Relaxed structures: P4/nmm AgLaOS(001) on P63/mmc MoSe2(0001)

3 cells of AgLaOS(001) on 5 of MoSe2(0001), with [110] along [1-100]; the film is strained by +0.0% and −3.7% in the plane and +2.4% along its normal. The learned potential PET-MAD placed the film on the substrate, for up to three pairs of terminations. DFT then relaxed up to 6 Å on each side of the interface, with the rest of the substrate held and the rest of the film rigid, and the same atoms of each slab alone.

The interface (12 Ag, 12 La, 20 Mo, 12 O, 12 S and 40 Se atoms), relaxed in r2SCAN+rVV10:
108
Lattice="0 5.733 0 -8.2749 -2.8665 0 0 0 57.6" pbc="T T F"
Se -6.615 -1.911 7.212
Se -8.27 0.955 7.212
Se -4.96 0.955 7.212
Se -1.65 0.955 7.212
Se -3.305 3.822 7.212
Mo -8.272 -0.956 8.867
Mo -4.962 -0.956 8.867
Mo -6.617 1.91 8.867
Mo -3.307 1.91 8.867
Mo -1.652 4.777 8.867
Se -6.617 -1.912 10.515
Se -8.273 0.954 10.515
Se -4.963 0.954 10.515
Se -1.653 0.954 10.515
Se -3.308 3.821 10.515
Se -4.965 -0.956 13.8
Se -6.62 1.911 13.8
Se -3.31 1.911 13.8
Se 0 1.911 13.8
Se -1.655 4.777 13.8
Mo -6.62 -1.911 15.46
Mo -4.965 0.956 15.46
Mo -1.655 0.956 15.46
Mo -3.31 3.822 15.46
Mo 0 3.822 15.46
Se -4.965 -0.956 17.119
Se -6.62 1.911 17.119
Se -3.31 1.911 17.119
Se 0 1.911 17.119
Se -1.655 4.777 17.119
Se -6.62 -1.911 20.363
Se -4.965 0.956 20.363
Se -1.655 0.956 20.363
Se -3.31 3.822 20.363
Se 0 3.822 20.363
Mo -4.965 -0.956 22.023
Mo -6.62 1.911 22.023
Mo -3.31 1.911 22.023
Mo 0 1.911 22.023
Mo -1.655 4.777 22.023
Se -6.62 -1.911 23.682
Se -4.965 0.956 23.682
Se -1.655 0.956 23.682
Se -3.31 3.822 23.682
Se 0 3.822 23.682
Se -4.979 -0.98 26.926
Se -6.634 1.884 26.94
Se -3.328 1.88 26.931
Se -0.022 1.892 26.942
Se -1.676 4.747 26.945
Mo -6.626 -1.928 28.585
Mo -4.971 0.923 28.592
Mo -1.684 0.929 28.594
Mo -3.342 3.784 28.592
Mo -0.015 3.802 28.6
Se -6.617 1.901 30.246
Se -0.015 1.882 30.233
Se -4.982 -0.986 30.26
Se -3.331 1.879 30.267
Se -1.693 4.743 30.252
Ag -5.681 2.018 32.726
Ag -8.246 -0.955 32.769
Ag -2.538 4.684 32.759
S -4.111 3.338 34.02
S -6.882 0.464 34.188
S -1.335 0.501 34.203
La -4.109 0.474 35.737
La -6.87 3.342 35.768
La -1.348 3.336 35.77
O -8.247 -0.961 37.036
O -5.483 -0.961 37.03
O -5.484 1.905 37.007
O -2.736 1.906 37.033
O -2.736 4.772 37.007
O -8.246 1.906 37.052
La -6.868 0.473 38.288
La -1.351 0.473 38.288
La -4.11 3.339 38.288
S -4.108 0.468 39.853
S -6.867 3.334 39.853
S -1.35 3.334 39.853
Ag -8.246 -0.958 41.629
Ag -5.489 -0.959 41.628
Ag -8.247 1.907 41.628
Ag -5.487 1.908 41.629
Ag -2.731 1.907 41.628
Ag -2.729 4.775 41.629
S -6.867 0.47 43.405
S -1.351 0.47 43.405
S -4.109 3.337 43.405
La -4.111 0.471 44.976
La -6.869 3.338 44.976
La -1.352 3.338 44.976
O -8.247 -0.963 46.241
O -5.489 1.904 46.241
O -2.73 4.77 46.241
O -5.491 -0.962 46.26
O -8.249 1.904 46.26
O -2.732 1.904 46.26
La -6.868 0.475 47.493
La -1.352 0.475 47.493
La -4.11 3.342 47.493
S -4.112 0.469 49.146
S -6.871 3.336 49.146
S -1.354 3.336 49.146
Ag -5.477 -0.978 50.424
Ag -8.236 1.889 50.424
Ag -2.719 1.889 50.424

The strained slab of P4/nmm AgLaOS(001) alone (12 Ag, 12 La, 12 O and 12 S atoms), relaxed in r2SCAN+rVV10:
48
Lattice="0 5.733 0 -8.2749 -2.8665 0 0 0 30.72" pbc="T T F"
Ag -3.131 -0.677 6.551
Ag -5.112 1.613 6.561
Ag -8.247 -0.982 6.678
S -1.423 0.426 7.817
S -6.811 0.491 7.814
S -4.113 3.331 7.892
La -4.115 0.459 9.538
La -6.868 3.322 9.483
La -1.363 3.33 9.481
O -8.252 -0.974 10.736
O -5.499 -0.979 10.785
O -8.253 1.893 10.758
O -5.5 1.896 10.768
O -2.732 1.899 10.784
O -2.73 4.756 10.768
La -6.874 0.461 12.031
La -1.357 0.461 12.031
La -4.115 3.327 12.031
S -4.114 0.456 13.595
S -6.872 3.322 13.595
S -1.356 3.322 13.595
Ag -8.251 -0.97 15.371
Ag -5.494 -0.971 15.37
Ag -8.253 1.895 15.37
Ag -5.493 1.896 15.371
Ag -2.736 1.895 15.37
Ag -2.735 4.763 15.371
S -6.873 0.458 17.147
S -1.357 0.458 17.147
S -4.115 3.325 17.147
La -4.116 0.459 18.718
La -6.875 3.326 18.718
La -1.358 3.326 18.718
O -8.253 -0.975 19.984
O -5.496 -0.974 20.002
O -8.255 1.892 20.002
O -5.494 1.892 19.984
O -2.738 1.892 20.002
O -2.736 4.758 19.984
La -6.874 0.463 21.236
La -1.357 0.463 21.236
La -4.116 3.33 21.236
S -4.118 0.457 22.888
S -6.876 3.324 22.888
S -1.36 3.323 22.888
Ag -5.483 -0.99 24.166
Ag -8.241 1.877 24.166
Ag -2.725 1.877 24.166
